Relaxed structures: amorphous Bi61Pb29Ti10 oxide

A learned potential made each cell by melting and quenching, and DFT then relaxed it at 0 K.

A cell of the glass, with its volume free (Bi26O59Pb12Ti4), relaxed in r2SCAN+rVV10:
101
Lattice="12.4031 0 0 0 12.4031 0 0 0 12.4031" pbc="T T T"
O 6.081 4.953 0.103
O 11.95 0.558 0.204
O 3.666 10.265 0.216
O 1.045 6.065 0.342
Bi 8.174 4.524 0.601
O 8.408 11.19 0.644
O 3.442 2.253 0.653
Ti 4.939 3.508 0.689
Bi 9.951 0.993 0.782
O 10.488 5.931 0.95
O 5.472 12.125 1.092
O 6.601 2.642 1.169
O 10.08 3.064 1.281
Bi 2.959 6.148 1.297
Bi 12.287 7.718 1.307
O 6.44 9.142 1.473
O 1.982 8.187 1.765
O 11.769 10.235 1.86
Bi 11.535 4.453 2.017
Bi 8.462 9.561 1.968
Pb 3.383 0.665 2.228
Bi 7.102 0.446 2.349
O 4.62 4.035 2.394
Pb 3.492 9.567 2.559
O 10.208 0.248 2.794
Bi 0.031 11.876 3.025
O 12.241 6.708 3.132
O 5.306 1.22 3.464
O 7.601 11.09 3.533
O 1.856 10.691 3.613
Bi 6.109 3.202 3.787
O 2.497 1.963 3.875
O 10.459 4.663 3.886
O 7.917 1.637 4.361
Pb 10.382 6.86 4.351
Bi 9.296 0.003 4.751
Pb 3.479 6.252 4.856
O 11.582 11.273 4.863
Pb 0.625 3.668 5.054
Pb 0.943 9.211 5.082
Ti 3.381 2.074 5.412
Pb 5.27 11.178 5.423
O 10.65 1.607 5.505
O 4.781 3.31 5.471
O 3.154 8.383 5.516
Pb 9.543 3.485 5.737
O 1.501 5.664 5.773
Pb 0.193 0.469 6.197
O 3.977 0.499 6.235
O 11.294 6.994 6.384
O 2.158 2.775 6.497
O 11.62 4.279 6.752
O 1.37 10.633 6.817
O 4.242 6.234 6.919
Ti 0.334 6.181 7.106
O 6.584 12.018 7.074
O 4.293 10.426 7.525
Bi 8.86 8.768 7.622
O 6.75 8.918 7.553
O 1.211 7.715 7.724
Bi 3.373 8.109 7.655
Bi 5.777 1.415 7.847
Bi 3.864 4.435 8.106
Bi 2.711 11.801 8.08
O 11.663 0.058 8.19
O 9.915 2.799 8.24
Bi 9.424 0.589 8.251
O 9.071 10.678 8.411
Pb 12.373 9.75 8.517
Ti 11.3 4.002 8.65
O 0.56 5.152 8.708
Bi 6.055 10.47 8.811
O 7.426 1.336 9.241
O 5.619 4.551 9.235
O 4.675 0.29 9.275
Pb 8.11 4.295 9.304
O 10.274 5.309 9.298
O 3.137 5.892 9.6
O 1.911 10.405 9.571
O 9.117 8.267 9.663
O 2.71 2.903 9.848
O 12.056 2.978 10.05
O 4.726 9.102 10.143
Bi 12.132 0.885 10.23
O 10.023 0.573 10.334
Bi 1.641 4.65 10.644
Bi 5.19 6.071 10.883
Bi 9.288 10.215 10.911
O 11.409 10.211 10.876
Bi 3.475 1.35 11.034
Bi 10.106 6.879 11.109
O 5.289 2.406 11.189
O 8.318 5.832 11.246
Bi 2.914 8.881 11.169
O 8.28 3.157 11.327
Bi 7.121 1.405 11.398
O 3.658 4.755 12.028
Bi 5.825 10.397 12.321
O 4.042 7.408 12.39
O 9.328 8.594 12.365
Pb 0.453 10.853 12.388

A cell of the glass, with its volume free (Bi24O56Pb12Ti4), relaxed in r2SCAN+rVV10:
96
Lattice="12.1018 0 0 0 12.1018 0 0 0 12.1018" pbc="T T T"
O 10.726 3.028 0.092
Pb 9.124 10.913 0.155
O 8.941 5.345 0.327
O 6.435 6.972 0.369
O 2.671 7.636 0.703
Bi 1.798 9.645 0.707
Bi 10.92 7.929 1.043
O 1.427 1.694 1.088
O 6.246 4.229 1.109
O 3.506 11.735 1.165
Bi 1.97 3.691 1.729
O 7.627 10.893 1.83
O 3.658 2.413 2.009
Pb 10.574 4.13 2.025
O 10.358 9.76 1.951
O 3.788 5.145 2.066
Pb 7.456 5.95 2.09
O 8.512 3.355 2.211
Ti 2.446 0.53 2.361
O 0.635 8.424 2.367
O 1.115 11.432 2.5
Bi 2.411 6.923 2.77
Bi 8.136 9.072 2.844
O 6.321 1.592 2.867
O 10.816 2.099 3.063
Bi 5.093 3.508 3.122
Bi 5.632 11.553 3.104
O 3.733 8.468 3.164
Bi 8.484 1.483 3.279
Pb 11.877 10.087 3.743
O 6.277 9.438 3.806
O 3.649 0.252 3.887
O 1.52 1.922 3.873
Ti 11.904 1.91 4.488
O 6.052 6.539 4.459
O 9.239 9.56 4.539
Bi 4.865 8.243 4.936
O 6.902 11.898 4.9
O 3.862 3.42 5.028
O 8.343 2.407 5.195
O 3.057 6.705 5.303
O 11.616 0.333 5.401
Pb 2.949 1.448 5.576
O 11.661 3.248 5.656
Bi 6.601 5.135 5.953
Bi 8.749 11.073 6.007
Pb 6.486 1.606 6.201
O 1.368 10.533 6.426
Bi 2.884 4.957 6.56
Bi 9.649 3.602 6.873
Pb 9.26 7.731 6.896
Bi 1.706 8.315 6.877
Ti 12.046 11.423 6.924
O 7.858 9.506 7.124
O 4.892 5.198 7.224
O 7.543 6.36 7.304
O 10.72 10.211 7.341
O 10.269 1.698 7.612
O 7.561 0.283 7.669
O 3.456 9.169 7.668
Bi 0.281 2.371 8.081
O 7.81 3.047 8.077
O 2.555 6.633 8.153
Pb 4.96 7.463 8.305
O 0.382 0.116 8.49
O 11.041 4.07 8.611
O 2.699 3.46 8.765
O 0.631 8.558 8.795
Bi 6.631 10.471 8.865
O 9.712 7.908 9.137
Pb 2.888 11.013 9.065
Bi 5.761 3.391 9.18
Bi 8.577 1.246 9.263
Bi 10.968 9.549 9.485
O 8.29 11.127 9.963
O 6.611 8.652 10.113
O 6.563 1.654 10.166
O 0.574 2.544 10.264
Bi 1.993 7.35 10.263
Ti 2.599 2.945 10.441
O 4.193 7.188 10.397
O 4.97 11.112 10.446
O 6.673 4.769 10.533
O 2.97 1.105 10.616
Pb 11.616 4.584 10.73
Bi 8.062 7.163 10.714
O 2.577 9.409 10.672
O 4.407 3.289 10.995
Bi 4.767 0.753 11.677
O 2.019 4.271 11.745
O 12.098 8.836 11.676
Pb 5.003 8.917 11.824
Pb 11.92 1.121 11.86
Bi 7.919 3.513 12.046
Bi 4.773 5.378 11.97
O 9.082 8.627 11.984

A cell of the glass, with its volume free (Bi26O59Pb12Ti4), relaxed in r2SCAN+rVV10:
101
Lattice="12.3656 0 0 0 12.3656 0 0 0 12.3656" pbc="T T T"
Bi 9.651 10.725 0.083
Bi 8.339 2.98 0.25
O 3.829 6.184 0.327
Pb 12.201 7.738 0.268
O 7.76 9.279 0.32
O 12.175 5.08 0.383
O 1.481 0.575 0.545
Bi 3.821 10.881 0.855
O 5.888 11.405 1.048
O 0.288 9.955 1.147
Pb 4.886 4.458 1.341
Pb 8.28 6.719 1.324
O 5.033 8.89 1.384
O 10.388 7.519 1.537
Ti 6.832 9.778 1.746
Bi 1.333 5.019 1.803
O 8.985 4.081 1.857
O 0.885 7.146 2.125
Ti 1.992 0.843 2.279
O 3.763 0.538 2.362
Bi 3.778 7.508 2.547
O 7.991 11.136 2.489
O 1.647 2.522 2.801
O 5.591 6.105 2.807
Ti 1.035 10.072 2.799
Pb 6.07 0.351 2.934
O 7.418 8.458 2.909
O 2.772 9.579 2.875
Pb 11.467 2.701 3.199
O 12.13 4.839 3.337
O 1.151 11.846 3.262
Bi 11.035 6.829 3.514
O 8.894 6.052 3.682
O 5.692 10.772 3.942
Bi 8.087 4.077 3.96
O 0.253 9.073 4.13
O 10.382 11.227 4.302
Pb 6.703 7.126 4.532
O 4.473 8.101 4.535
Bi 8.385 10.406 4.467
O 9.668 2.911 4.574
Bi 4.061 10.088 5.086
O 0.115 2.384 5.279
Bi 2.135 2.744 5.276
O 10.054 8.679 5.272
Bi 1.386 6.459 5.449
Bi 11.545 10.071 5.614
O 8.006 12.262 5.644
Pb 10.079 1.024 5.856
O 7.977 4.753 6.105
O 11.809 6.25 6.133
O 2.043 4.635 6.352
O 2.032 7.868 6.926
O 5.063 9.523 6.932
Pb 9.81 7.165 7.008
O 2.372 1.684 7.176
Bi 4.688 7.473 7.536
O 9.129 2.367 7.552
Bi 7.495 11.321 7.635
Pb 11.972 3.941 7.661
Ti 8.436 4.043 7.671
O 9.618 11.929 8.004
Bi 0.899 0.449 8.091
Bi 4.267 3.118 8.233
O 11.475 8.321 8.162
O 9.837 4.978 8.414
O 8.794 9.384 8.368
O 11.681 1.705 8.61
O 6.456 7.286 8.747
O 7.012 3.968 8.804
O 7.331 0.678 8.914
Bi 1.165 7.983 8.867
O 4.292 5.102 9.12
O 3.66 8.218 9.23
Bi 10.716 10.141 9.163
O 1.187 10.034 9.294
Bi 9.521 1.2 9.39
O 2.532 3.151 9.489
Bi 3.73 10.461 9.547
O 4.833 1.782 9.777
O 5.944 10.666 9.797
O 0.165 4.546 9.875
O 1.679 0.493 10.062
Bi 6.365 5.448 10.16
Bi 7.693 8.681 10.157
Bi 2.255 5.06 10.448
Pb 10.362 5.827 10.503
O 8.231 6.615 10.661
Bi 6.354 0.147 10.813
O 9.942 9.162 10.954
O 8.504 11.748 11.033
Bi 3.127 1.725 11.186
O 9.69 3.776 11.223
O 11.257 11.746 11.19
O 4.045 11.974 11.3
O 3.347 9.458 11.474
Pb 12.09 3.104 11.615
Pb 4.813 7.835 11.579
Bi 0.887 11.26 11.564
O 2.149 3.76 12.117
O 6.66 4.224 12.294

A cell of the glass, with its volume free (Bi26O59Pb12Ti4), relaxed in r2SCAN+rVV10:
101
Lattice="12.419 0 0 0 12.419 0 0 0 12.419" pbc="T T T"
Ti 8.171 3.655 0.117
O 8.7 5.48 0.188
O 9.563 2.782 0.751
Bi 4.525 3.251 0.847
O 6.227 11.472 0.762
O 2.363 3.037 0.917
Pb 1.679 8.209 1.087
O 8.966 10.642 1.179
O 12.214 4.21 1.357
O 6.964 3.912 1.549
O 6.341 7.123 1.544
Bi 10.752 9.078 1.508
Bi 6.9 0.823 1.664
O 4.794 1.227 1.744
O 12.156 7.274 1.716
Bi 7.176 9.384 1.671
Pb 4.02 11.327 1.717
O 1.572 11.956 1.847
Pb 11.416 2.274 1.893
Bi 1.799 4.814 1.933
Bi 7.89 5.871 2.225
O 8.962 8.081 2.317
O 4.068 4.447 2.659
Pb 4.673 6.952 3.108
Ti 1.289 0.162 3.497
O 1.287 1.977 3.611
Pb 9.565 11.575 3.725
O 5.569 11.549 3.936
O 1.123 4.764 3.993
O 10.696 9.475 4.024
O 6.421 5.858 4.073
O 11.009 2.987 4.232
O 10.459 6.243 4.151
O 7.862 10.079 4.236
O 12.159 11.965 4.152
Pb 0.169 6.86 4.442
Bi 5.387 4.034 4.538
O 2.651 11.9 4.534
Bi 9.312 8.035 4.7
O 5.349 8.621 4.733
Pb 9.348 4.379 4.807
Ti 4.368 12.309 5.046
Ti 6.268 10.088 5.127
Bi 0.459 3.161 5.162
O 4.767 1.579 5.404
O 8.167 1.189 5.493
O 4.165 5.46 5.533
Bi 12.148 10.67 5.948
O 10.161 11.444 5.941
O 0.126 5.521 6.378
O 4.97 11.257 6.438
O 10.784 7.996 6.484
O 6.456 3.72 6.646
O 2.896 7.512 6.739
Bi 9.783 1.083 6.797
Bi 5.012 7.106 6.751
O 6.898 9.621 6.828
Bi 6.542 1.612 6.931
O 9.737 5.01 6.975
O 0.338 0.011 7.076
Bi 2.507 5.041 7.342
Bi 11.23 6.351 7.723
Bi 9.238 10.032 7.695
Pb 2.631 0.964 7.848
Bi 2.462 9.335 7.81
O 8.463 2.481 8.086
Pb 7.881 4.668 8.231
O 11.358 10.351 8.218
O 8.783 12.148 8.183
O 3.289 3.169 8.409
O 4.287 5.779 8.418
O 4.475 8.975 8.435
Bi 5.728 10.662 8.402
Bi 11.955 0.019 9.088
O 3.982 11.93 9.054
O 1.54 5.438 9.249
O 1.471 8.286 9.261
O 6.228 1.442 9.413
O 1.264 1.292 9.548
Bi 4.857 3.77 9.68
O 8.894 9.411 9.738
O 0.868 11.001 9.916
Bi 8.196 1.599 10.128
Bi 11.908 9.307 10.331
Bi 2.799 6.732 10.357
O 8.087 3.674 10.606
Bi 4.831 0.264 10.919
Pb 1.701 3.246 10.889
O 3.867 2.141 10.969
Pb 8.464 7.35 10.991
O 3.614 4.741 11.138
O 10.808 11.042 11.173
Bi 8.672 10.848 11.39
O 1.363 6.65 11.971
O 10.319 8.088 12.036
O 7.473 9.045 11.995
O 3.194 11.602 11.997
Bi 1.105 11.843 12.041
O 7.05 1.833 12.215
Pb 11.498 5.889 12.328
O 0.639 9.742 12.288

A cell of the glass, with its volume free (Bi24O58Pb12Ti5), relaxed in r2SCAN+rVV10:
99
Lattice="12.1364 0 0 0 12.1364 0 0 0 12.1364" pbc="T T T"
O 0.836 7.385 0.299
Bi 5.747 7.847 0.617
O 9.319 5.343 0.727
Bi 8.876 9.554 0.848
O 10.121 11.912 0.944
O 3.237 1.718 1.182
O 0.405 2.981 1.228
O 3.654 11.117 1.215
Pb 11.545 5.722 1.316
O 7.185 10.714 1.369
Ti 11.851 11.908 1.382
Bi 2.389 3.62 1.58
Bi 2.243 8.313 1.648
O 0.224 10.175 1.634
O 6.234 5.614 1.719
O 3.452 6.581 1.713
Bi 7.814 4.213 1.905
O 10.425 7.686 2.068
Bi 3.636 0.438 2.828
Pb 7.761 0.395 2.877
O 12.101 0.507 3.043
O 7.883 8.381 2.982
O 5.636 0.843 3.21
Pb 11.202 2.591 3.27
Ti 9.19 7.181 3.287
O 8.959 5.358 3.384
Bi 4.736 5.545 3.351
O 1.002 7.958 3.443
Bi 11.569 9.366 3.541
O 1.062 3.289 3.897
O 3.628 2.661 4.042
O 6.506 4.166 4.234
Pb 6.155 9.141 4.295
O 5.135 7.199 4.478
O 8.495 2.282 4.79
Bi 12.133 5.98 4.78
O 10.142 7.56 4.808
O 8.131 11.442 4.763
O 2.124 5.464 4.99
Ti 2.429 3.638 5.088
Bi 1.054 0.401 5.213
O 0.4 10.488 5.196
Bi 5.505 2.516 5.313
O 11.419 1.514 5.619
Bi 8.454 4.261 5.579
O 11.16 4.48 6.045
O 7.275 8.478 6.065
Bi 9.024 0.676 6.165
O 4.118 4.052 6.239
Bi 9.125 9.334 6.168
O 0.48 7.206 6.462
Bi 2.665 7.314 6.458
O 1.682 2.86 6.616
O 6.768 3.809 6.968
O 7.072 1.075 7.127
O 4.105 0.969 7.192
Bi 11.599 2.911 7.363
O 1.262 12.008 7.35
O 9.269 3.022 7.483
Pb 5.449 5.652 7.529
Pb 0.359 9.849 7.476
O 2.398 9.134 7.592
Pb 5.754 11.368 7.581
O 8.454 10.774 7.736
O 9.724 8.309 7.945
O 3.076 5.997 8.12
Ti 2.819 0.329 8.266
Bi 2.915 3.595 8.34
Bi 10.812 6.599 8.362
Bi 7.458 2.576 8.601
O 0.902 4.341 8.94
O 5.421 4.175 9.3
O 3.649 11.171 9.256
Ti 8.422 11.37 9.44
O 2.336 1.577 9.466
O 0.202 7.533 9.504
O 9.303 0.796 9.641
O 6.677 11.827 9.616
Pb 7.756 8.114 9.801
Pb 3.485 8.942 9.767
O 9.487 6.717 10.106
Bi 1.477 5.889 10.395
O 8.766 10.136 10.768
Bi 9.337 4.619 10.908
O 5.533 6.589 11.051
O 1.881 9.903 11.125
Bi 0.255 2.773 11.215
O 11.721 5.021 11.221
Pb 11.938 9.05 11.244
O 5.275 9.439 11.317
Bi 5.278 4.529 11.382
Bi 2.633 11.937 11.535
O 2.225 3.965 11.567
O 7.3 3.903 11.695
Pb 8.774 1.202 11.861
O 10.232 2.766 11.903
Pb 5.753 11.477 11.952
O 0.632 0.42 12.08
O 7.766 7.961 12.114

A cell of the glass, with its volume free (Bi26O59Pb12Ti4), relaxed in r2SCAN+rVV10:
101
Lattice="12.5875 0 0 0 12.5875 0 0 0 12.5875" pbc="T T T"
Bi 3.214 3.294 0.401
Bi 10.626 4.507 0.738
O 11.384 2.603 1.17
O 0.157 5.057 1.231
O 6.289 2.238 1.422
O 9.005 0.584 1.519
O 2.91 5.669 1.544
O 4.394 12.541 1.462
Pb 7.575 5.457 1.605
Ti 5.998 8.769 1.58
Bi 6.6 0.034 1.654
O 1.564 1.929 1.682
O 7.465 7.726 1.744
Bi 0.668 6.859 2.178
O 4.632 7.8 2.363
O 5.695 4.687 2.541
O 6.349 10.211 2.632
Pb 2.945 0.455 3.012
Bi 0.167 2.966 2.954
O 11.338 7.068 3.043
Ti 5.822 2.786 3.109
Bi 4.021 5.951 3.297
O 4.061 2.521 3.411
Pb 9.735 0.759 3.617
O 6.437 0.909 3.642
O 11.99 1.05 3.641
O 8.637 6.023 3.556
O 9.623 3.068 3.767
Bi 8.635 8.132 3.759
O 1.576 5.975 3.974
Pb 5.408 9.858 4.615
O 6.754 3.306 4.709
Bi 10.675 5.742 4.653
O 1.498 2.324 4.776
O 6.803 8.121 4.924
Ti 8.541 3.332 5.165
O 4.089 0.487 5.446
O 9.875 7.516 5.547
O 6.965 11.209 5.51
Bi 0.322 0.755 5.64
Pb 3.428 2.654 5.771
O 3.849 6.918 5.833
Bi 6.254 0.565 5.893
Bi 1.796 5.839 6.098
Pb 5.982 6.293 6.094
O 9.033 4.719 6.193
O 8.755 1.864 6.323
O 12.183 5.878 6.513
O 11.653 2.096 6.598
O 10.567 11.994 6.586
O 1.491 7.81 6.743
Bi 8.908 10.66 6.752
O 2.149 1.326 7.296
Bi 3.152 11.957 7.287
Pb 3.682 8.546 7.448
Pb 8.626 7.084 7.564
Bi 10.123 1.103 7.814
Bi 12.175 7.913 7.779
O 5.179 12.18 7.779
Bi 7.316 3.344 8.027
Pb 11.51 4.232 8.009
O 5.591 7.392 8.034
O 8.183 12.21 8.067
O 9.564 9.28 8.376
O 10.13 6.136 8.854
O 1.087 4.018 8.978
O 0.755 9.409 8.963
O 7.091 5.139 9.116
O 9.106 3.281 9.153
O 6.447 1.92 9.343
Pb 4.718 5.568 9.329
O 2.662 12.14 9.4
Bi 2.111 2.143 9.47
O 0.355 6.878 9.467
O 3.207 7.562 9.483
Bi 6.615 12.333 9.61
O 0.334 1.16 10.058
Ti 1.692 8.253 10.2
Bi 0.972 11.309 10.348
Bi 8.977 5.149 10.386
Bi 6.119 8.575 10.387
O 8.109 7.722 10.496
Bi 9.455 9.332 10.481
O 7.804 10.528 10.56
Bi 0.756 5.157 10.91
O 5.51 6.641 11.075
O 2.263 9.764 11.088
O 11.148 4.652 11.266
O 3.316 4.966 11.496
O 4.164 1.869 11.624
Pb 6.278 2.836 11.596
O 7.313 0.807 11.699
O 1.476 2.939 11.759
O 1.497 7.259 11.814
Pb 4 12.136 11.859
Bi 9.359 1.271 12.18
O 1.83 12.342 12.183
Bi 0.318 1.281 12.397
O 8.892 3.281 12.38
Bi 3.595 6.908 12.421
O 5.667 9.157 12.455
